Relaxed structures from a DFT study of these cases:
- the reaction O-H* + HfCp(NMe2)3 → O-Hf(NMe2)3* + CpH (HfCp(NMe2)3 = (cyclopentadienyl)tris(dimethylamido)hafnium) on hydroxylated monoclinic ZrO2(-111), with 4.5 bridging OH per nm²
- the reaction O-H* + HfCp(NMe2)3 → O-Hf(C5H5)(NMe2)2* + HNMe2 (HfCp(NMe2)3 = (cyclopentadienyl)tris(dimethylamido)hafnium) on hydroxylated monoclinic ZrO2(-111), with 4.5 bridging OH per nm²
- (cyclopentadienyl)tris(dimethylamido)hafnium adsorbed on hydroxylated monoclinic ZrO2(-111), with 4.5 bridging OH per nm²

They can include metastable forms and reference structures, such as a clean host or a free molecule. Learned potentials proposed many of the starting structures, and made any amorphous part.

A slab (C11H35HfN3O78Zr36), relaxed in r2SCAN+rVV10 with the first 45 atoms held:
164
Lattice="11.9703 0 0 -4.9808 11.1149 0 0 0 32.5" pbc="T T F"
H 0.136 2.003 6.001
H 6.455 5.707 6.001
H 0.808 9.414 6
H 7.439 2.711 6.131
H 1.79 6.416 6.131
H -3.862 10.115 6.135
O -0.314 2.757 6.399
O 6.005 6.461 6.4
O 0.357 10.167 6.4
O 7.946 3.331 6.665
O 2.297 7.037 6.664
O -3.355 10.739 6.665
O 10.665 0.424 7.316
O 5.014 4.129 7.315
O -0.636 7.834 7.316
O 4.149 0.677 7.63
O 8.146 0.699 7.563
Zr 9.684 2.355 7.648
O -1.501 4.382 7.631
O 2.496 4.404 7.561
Zr 4.033 6.059 7.648
O -3.155 8.109 7.562
O 4.819 8.087 7.63
Zr -1.617 9.764 7.648
Zr 3.741 2.632 8.046
Zr -1.91 6.337 8.046
Zr 4.411 10.042 8.046
Zr 6.226 0.108 8.101
Zr 0.575 3.813 8.1
Zr 6.894 7.518 8.101
O 1.751 2.014 8.175
O 8.07 5.719 8.178
O 2.42 9.424 8.178
Zr 0.501 0.4 8.405
Zr 6.821 4.106 8.405
Zr 1.17 7.811 8.405
O 5.89 2.14 8.743
O 0.24 5.845 8.743
O 6.559 9.55 8.743
O -0.659 2.231 9.026
O 5.661 5.936 9.027
O 0.01 9.641 9.027
O 8.57 3.07 9.241
O 2.919 6.775 9.241
O -2.731 10.48 9.241
O 3.785 2.99 9.988
O -1.848 6.722 9.999
O 4.465 10.419 9.979
O 6.669 0.193 10.308
O 1.035 3.892 10.34
O 7.361 7.598 10.316
O 0.249 0.312 10.542
O 6.565 4.024 10.544
O 0.912 7.728 10.547
Zr 5.558 2.028 10.835
Zr 6.236 9.433 10.839
Zr -0.109 5.755 10.891
O -1.401 4.171 11.023
O 4.918 7.879 11.022
O 4.246 0.458 11.077
Zr -0.279 2.332 11.164
Zr 6.045 6.047 11.16
Zr 2.971 7.263 11.247
Zr 0.395 9.746 11.179
Zr 8.622 3.559 11.252
Zr -2.681 10.937 11.278
O 9.738 1.735 11.39
O 4.081 5.43 11.393
O -1.555 9.138 11.428
Zr 8.427 0.168 11.561
Zr 2.771 3.865 11.585
Zr -2.841 7.554 11.61
O 1.785 1.825 11.923
O 8.119 5.589 11.885
O 2.451 9.294 11.863
O 7.296 1.991 12.09
O 1.658 5.713 12.124
O -4.004 9.391 12.1
O 4.543 2.905 12.417
O 5.222 10.353 12.409
O -1.083 6.614 12.504
O -0.242 2.787 13.191
O 6.091 6.484 13.168
O 0.422 10.161 13.232
O 8.978 3.63 13.371
O 3.33 7.379 13.383
O -2.35 10.975 13.549
O 8.088 0.048 13.66
O 2.408 3.744 13.675
O -3.131 7.496 13.736
Zr 1.494 1.76 14.043
Zr 7.825 5.472 14.006
Zr 2.198 9.18 14.006
Zr 7.784 2.084 14.3
Zr 4.596 3.273 14.343
O 6.591 3.869 14.256
Zr 2.11 5.789 14.298
O 0.93 7.589 14.33
Zr -3.629 9.43 14.348
O 0.261 0.155 14.445
Zr 5.225 10.666 14.358
Zr -1.056 6.991 14.572
O 6.373 8.853 14.578
O 4.168 5.205 14.721
O 5.846 1.494 14.814
O 9.823 1.523 14.784
Zr -1.362 3.541 14.767
O 0.178 5.192 14.841
Zr 4.964 7.258 14.764
Zr -0.59 11.028 14.848
O 3.329 1.764 15.048
O -2.346 5.428 15.035
O 3.958 9.203 15.146
O -1.524 9.032 15.24
O 6.708 6.284 15.688
O 1.169 9.992 15.742
O 0.377 2.614 15.76
O 8.632 3.133 16.024
O 3.131 6.838 16.012
H 0.875 3.279 16.246
H 1.709 10.523 16.334
H 8.158 3.879 16.409
H 7.119 6.785 16.412
H 2.736 7.615 16.42
O -3.687 9.274 16.456
H 1.694 0.553 16.866
H 0.973 6.283 16.92
H 0.844 8.054 16.934
H 7.435 9.261 16.946
N -0.992 7.033 17.108
H 5.437 1.191 17.162
H -0.964 4.925 17.238
N -1.269 11.034 17.178
H 2.81 1.844 17.303
C 0.453 7.132 17.371
C 2.558 0.797 17.482
H 9.417 5.663 17.497
Hf -1.933 8.935 17.541
C -1.49 5.783 17.685
C 4.91 0.497 17.83
H 5.178 7.933 17.868
H 0.613 10.826 18.151
H 7.137 6.158 18.304
C 6.151 8.146 18.297
H 0.695 7.127 18.435
H 2.242 0.707 18.529
C 7.185 7.221 18.496
H 4.64 1.072 18.717
H -1.317 5.715 18.765
C 6.573 9.399 18.804
H 5.995 10.313 18.799
C 8.272 7.896 19.107
C -4.105 9.249 19.325
N -1.01 9.119 19.431
H -2.894 7.395 19.629
H 3.412 0.012 19.837
H -0.613 7.06 19.776
H -3.563 9.994 19.887
C -0.61 8.016 20.288
C -1.106 10.269 20.314
H 0.401 8.168 20.696
H -0.118 10.586 20.681
H -1.286 7.919 21.154
H -1.71 10.032 21.204
